Relaxed structures: P-3m1 Ge2Sb2Te5(0001) on R-3m BaGeF6(11-20)

6 cells of Ge2Sb2Te5(0001) on 3 of BaGeF6(11-20), with [1-100] along [0001]; the film is strained by −1.1% and −4.0% in the plane and +2.6% along its normal. The learned potential PET-MAD placed the film on the substrate, for up to three pairs of terminations. DFT then relaxed up to 6 Å on each side of the interface, with the rest of the substrate held and the rest of the film rigid, and the same atoms of each slab alone.

The strained slab of P-3m1 Ge2Sb2Te5(0001) alone (24 Ge, 24 Sb and 60 Te atoms), relaxed in r2SCAN+rVV10:
108
Lattice="3.4507 6.157 0 -10.9857 6.157 0 0 0 46.08" pbc="T T F"
Te -3.433 2.126 6.869
Te -7.095 4.178 6.869
Te 0.123 4.178 6.869
Te -10.758 6.231 6.869
Te -3.539 6.231 6.869
Te -7.201 8.283 6.869
Sb -1.043 2.097 8.616
Sb -4.704 4.149 8.616
Sb -8.367 6.201 8.616
Sb -1.148 6.201 8.617
Sb -4.81 8.254 8.617
Sb -8.472 10.306 8.616
Te -2.319 4.115 10.678
Te -5.981 6.167 10.677
Te 1.238 6.167 10.678
Te -9.642 8.219 10.677
Te -2.424 8.219 10.677
Te -6.086 10.272 10.677
Ge -3.487 2.026 12.387
Ge -7.149 4.078 12.387
Ge 0.069 4.078 12.387
Ge -10.811 6.13 12.387
Ge -3.593 6.13 12.387
Ge -7.255 8.182 12.387
Te -1.082 2.028 14.148
Te -4.744 4.081 14.148
Te -8.405 6.133 14.148
Te -1.187 6.133 14.148
Te -4.849 8.185 14.148
Te -8.511 10.238 14.148
Ge -2.341 4.072 15.91
Ge -6.003 6.125 15.91
Ge 1.215 6.125 15.91
Ge -9.665 8.177 15.91
Ge -2.447 8.177 15.91
Ge -6.109 10.229 15.91
Te -3.495 2.015 17.609
Te -7.157 4.067 17.609
Te 0.061 4.067 17.609
Te -10.819 6.12 17.609
Te -3.6 6.12 17.609
Te -7.262 8.172 17.609
Sb -1.089 2.007 19.691
Sb -4.751 4.06 19.691
Sb -8.413 6.112 19.691
Sb -1.195 6.112 19.691
Sb -4.857 8.164 19.691
Sb -8.519 10.217 19.691
Te -2.354 4.047 21.44
Te -6.016 6.1 21.44
Te 1.202 6.1 21.44
Te -9.678 8.152 21.44
Te -2.46 8.152 21.44
Te -6.121 10.205 21.44
Te -3.467 2.06 24.644
Te -7.129 4.113 24.644
Te 0.089 4.113 24.644
Te -10.791 6.165 24.644
Te -3.573 6.165 24.644
Te -7.235 8.217 24.644
Sb -1.072 2.044 26.395
Sb -4.734 4.096 26.395
Sb -8.396 6.148 26.395
Sb -1.177 6.148 26.395
Sb -4.839 8.201 26.395
Sb -8.501 10.253 26.395
Te -2.33 4.093 28.477
Te -5.992 6.145 28.477
Te 1.226 6.145 28.477
Te -9.654 8.198 28.477
Te -2.436 8.198 28.477
Te -6.098 10.25 28.477
Ge -3.487 2.026 30.177
Ge -7.149 4.078 30.177
Ge 0.069 4.078 30.177
Ge -10.811 6.13 30.177
Ge -3.593 6.13 30.177
Ge -7.255 8.182 30.177
Te -1.082 2.028 31.937
Te -4.744 4.081 31.937
Te -8.405 6.133 31.937
Te -1.187 6.133 31.937
Te -4.849 8.185 31.937
Te -8.511 10.238 31.937
Ge -2.341 4.072 33.699
Ge -6.003 6.125 33.699
Ge 1.215 6.125 33.699
Ge -9.665 8.177 33.699
Ge -2.447 8.177 33.699
Ge -6.109 10.229 33.699
Te -3.506 1.998 35.392
Te -7.168 4.05 35.392
Te 0.05 4.05 35.392
Te -10.83 6.102 35.392
Te -3.612 6.102 35.392
Te -7.274 8.155 35.392
Sb -1.107 1.97 37.461
Sb -4.768 4.022 37.461
Sb -8.43 6.074 37.461
Sb -1.212 6.074 37.461
Sb -4.874 8.127 37.461
Sb -8.536 10.179 37.461
Te -2.378 3.999 39.213
Te -6.04 6.051 39.213
Te 1.178 6.051 39.213
Te -9.702 8.104 39.213
Te -2.483 8.104 39.213
Te -6.145 10.156 39.213
